Relaxed surfaces of BaLaCuBO5 (P4bm)

Miller indices refer to the conventional cell with roughly a = 5.6 Å, c = 7.5 Å. A slab's termination, or an adsorbate's site, needn't be the most stable one. Unless it was free, the lattice is the bulk crystal's, which may come from another functional.

A (100) slab with CO added as an adsorbate (4 B, 4 Ba, 1 C, 4 Cu, 4 La and 21 O atoms), relaxed in r2SCAN with the first 11 atoms held:
38
Lattice="5.5643 0 0 0 7.5426 0 0 0 26.9084" pbc="T T F"
O 4.402 0.1 6.979
O 1.576 4.324 7.27
Ba 5.558 2.176 7.966
B 2.615 3.783 7.969
La 5.527 5.938 7.992
Cu 3.001 0.263 8.147
O 2.7 2.41 8.183
O 3.613 4.551 8.588
O 1.395 7.481 9.19
O 4.186 7.416 9.651
O 0.75 4.693 10.072
O 0.09 2.476 10.698
Cu 0.095 0.044 10.821
B 5.531 3.849 10.82
La 2.793 5.825 10.772
Ba 2.836 2.062 10.868
O 4.564 4.339 11.684
O 1.564 7.454 12.086
O 4.346 7.461 12.321
O 1.787 4.343 12.713
Ba 0.053 2.068 13.536
Cu 2.879 0.048 13.589
B 2.749 3.851 13.581
La 0.014 5.83 13.627
O 2.867 2.477 13.709
O 3.535 4.692 14.329
O 1.404 7.422 14.76
O 4.184 7.495 15.22
O 0.828 4.55 15.764
O 5.495 2.414 16.225
Cu 0.223 0.275 16.262
Ba 2.78 2.191 16.441
B 5.412 3.791 16.418
La 2.741 5.926 16.413
O 4.393 4.345 17.133
O 1.618 0.112 17.445
C 1.258 5.42 19
O 0.619 5.675 19.893

A (100) slab with CO added as an adsorbate (4 B, 4 Ba, 1 C, 4 Cu, 4 La and 21 O atoms), relaxed in r2SCAN with the first 11 atoms held:
38
Lattice="5.5643 0 0 0 7.5426 0 0 0 26.9084" pbc="T T F"
O 4.402 0.1 6.979
O 1.576 4.324 7.27
Ba 5.558 2.176 7.966
B 2.615 3.783 7.969
La 5.527 5.938 7.992
Cu 3.001 0.263 8.147
O 2.7 2.41 8.183
O 3.613 4.551 8.588
O 1.395 7.481 9.19
O 4.186 7.416 9.651
O 0.75 4.693 10.072
O 0.08 2.48 10.699
Cu 0.084 0.048 10.825
B 5.525 3.853 10.821
La 2.786 5.83 10.779
Ba 2.828 2.054 10.866
O 4.564 4.35 11.685
O 1.539 7.449 12.102
O 4.318 7.447 12.317
O 1.807 4.372 12.738
Cu 2.857 0.049 13.604
Ba 0.044 2.053 13.555
B 2.766 3.84 13.582
La 0.021 5.85 13.624
O 2.852 2.464 13.686
O 3.584 4.64 14.345
O 1.375 7.47 14.818
O 4.181 7.472 15.153
O 0.845 4.616 15.844
O 5.552 2.436 16.2
Cu 0.204 0.159 16.373
Ba 2.811 2.155 16.413
B 5.437 3.796 16.44
La 2.813 5.914 16.389
O 4.386 4.305 17.154
O 1.762 0.066 17.507
C 5.125 7.463 18.161
O 5.046 7.392 19.29

A (100) slab with H2O added as an adsorbate (4 B, 4 Ba, 4 Cu, 2 H, 4 La and 21 O atoms), relaxed in r2SCAN with the first 11 atoms held:
39
Lattice="5.5643 0 0 0 7.5426 0 0 0 26.9084" pbc="T T F"
O 4.402 0.1 6.979
O 1.576 4.324 7.27
Ba 5.558 2.176 7.966
B 2.615 3.783 7.969
La 5.527 5.938 7.992
Cu 3.001 0.263 8.147
O 2.7 2.41 8.183
O 3.613 4.551 8.588
O 1.395 7.481 9.19
O 4.186 7.416 9.651
O 0.75 4.693 10.072
O 0.092 2.476 10.698
Cu 0.082 0.03 10.82
B 5.531 3.849 10.822
La 2.799 5.826 10.778
Ba 2.836 2.05 10.869
O 4.571 4.339 11.692
O 1.508 7.43 12.13
O 4.298 7.417 12.279
O 1.821 4.354 12.753
Ba 0.064 2.04 13.542
Cu 2.854 0.033 13.59
B 2.783 3.827 13.596
La 0.049 5.858 13.625
O 2.884 2.45 13.689
O 3.594 4.629 14.368
O 1.433 7.463 14.917
O 4.202 7.461 15.029
O 0.805 4.718 15.929
O 0.057 2.475 16.152
Cu 0.076 0.114 16.34
Ba 2.868 2.089 16.419
B 5.439 3.81 16.449
La 2.884 5.907 16.379
O 4.333 4.226 17.166
O 1.481 0.017 17.652
O 4.249 0.041 17.67
H 1.144 0.078 18.548
H 4.582 7.418 18.554

A (100) slab with H2O added as an adsorbate (4 B, 4 Ba, 4 Cu, 2 H, 4 La and 21 O atoms), relaxed in r2SCAN with the first 11 atoms held:
39
Lattice="5.5643 0 0 0 7.5426 0 0 0 26.9084" pbc="T T F"
O 4.402 0.1 6.979
O 1.576 4.324 7.27
Ba 5.558 2.176 7.966
B 2.615 3.783 7.969
La 5.527 5.938 7.992
Cu 3.001 0.263 8.147
O 2.7 2.41 8.183
O 3.613 4.551 8.588
O 1.395 7.481 9.19
O 4.186 7.416 9.651
O 0.75 4.693 10.072
O 0.094 2.475 10.7
Cu 0.096 0.034 10.814
B 5.533 3.847 10.823
La 2.801 5.822 10.773
Ba 2.836 2.057 10.868
O 4.571 4.337 11.692
O 1.555 7.443 12.084
O 4.341 7.431 12.303
O 1.815 4.359 12.757
Ba 0.049 2.043 13.549
Cu 2.871 0.038 13.573
B 2.772 3.83 13.61
La 0.026 5.827 13.618
O 2.859 2.453 13.714
O 3.586 4.633 14.375
O 1.402 7.438 14.779
O 4.175 7.474 15.138
O 0.855 4.583 15.896
O 5.503 2.413 16.207
Cu 0.174 0.132 16.282
La 2.796 5.967 16.403
Ba 2.776 2.154 16.458
B 5.432 3.769 16.469
O 4.413 4.295 17.233
O 1.622 0.058 17.488
H 4.921 5.788 17.953
O 4.845 6.776 18.09
H 0.213 7.079 18.303

A (100) slab with H2O added as an adsorbate (4 B, 4 Ba, 4 Cu, 2 H, 4 La and 21 O atoms), relaxed in r2SCAN with the first 11 atoms held:
39
Lattice="5.5643 0 0 0 7.5426 0 0 0 26.9084" pbc="T T F"
O 4.402 0.1 6.979
O 1.576 4.324 7.27
Ba 5.558 2.176 7.966
B 2.615 3.783 7.969
La 5.527 5.938 7.992
Cu 3.001 0.263 8.147
O 2.7 2.41 8.183
O 3.613 4.551 8.588
O 1.395 7.481 9.19
O 4.186 7.416 9.651
O 0.75 4.693 10.072
O 0.08 2.483 10.703
Cu 0.079 0.042 10.823
B 5.526 3.855 10.826
La 2.789 5.833 10.781
Ba 2.831 2.052 10.867
O 4.572 4.354 11.697
O 1.515 7.446 12.122
O 4.299 7.433 12.288
O 1.824 4.38 12.761
Cu 2.845 0.045 13.592
Ba 0.056 2.043 13.555
B 2.778 3.836 13.603
La 0.033 5.861 13.625
O 2.862 2.46 13.697
O 3.595 4.628 14.379
O 1.42 7.463 14.915
O 4.183 7.464 15.037
O 0.783 4.731 15.918
O 0.046 2.488 16.159
Cu 0.064 0.11 16.342
Ba 2.864 2.084 16.43
B 5.421 3.824 16.444
La 2.863 5.915 16.38
O 4.32 4.24 17.167
O 1.469 0.025 17.652
O 4.248 0.034 17.684
H 1.141 0.127 18.546
H 4.581 7.321 18.546

A (100) slab (4 B, 4 Ba, 4 Cu, 4 La and 20 O atoms), relaxed in r2SCAN with the first 11 atoms held:
36
Lattice="5.5643 0 0 0 7.5426 0 0 0 26.9084" pbc="T T F"
O 4.402 0.1 6.979
O 1.576 4.324 7.27
Ba 5.558 2.176 7.966
B 2.615 3.783 7.969
La 5.527 5.938 7.992
Cu 3.001 0.263 8.147
O 2.7 2.41 8.183
O 3.613 4.551 8.588
O 1.395 7.481 9.19
O 4.186 7.416 9.651
O 0.75 4.693 10.072
O 0.081 2.48 10.699
Cu 0.096 0.048 10.822
B 5.528 3.853 10.823
La 2.788 5.827 10.774
Ba 2.833 2.059 10.865
O 4.564 4.347 11.687
O 1.572 7.46 12.08
O 4.354 7.459 12.327
O 1.786 4.351 12.724
Ba 0.048 2.06 13.545
Cu 2.877 0.047 13.586
B 2.747 3.849 13.586
La 0.004 5.825 13.633
O 2.857 2.475 13.706
O 3.54 4.681 14.339
O 1.402 7.413 14.755
O 4.173 7.478 15.218
O 0.833 4.54 15.82
O 5.469 2.406 16.229
Cu 0.215 0.261 16.26
Ba 2.768 2.178 16.444
B 5.394 3.78 16.44
La 2.742 5.936 16.415
O 4.359 4.33 17.138
O 1.616 0.099 17.428
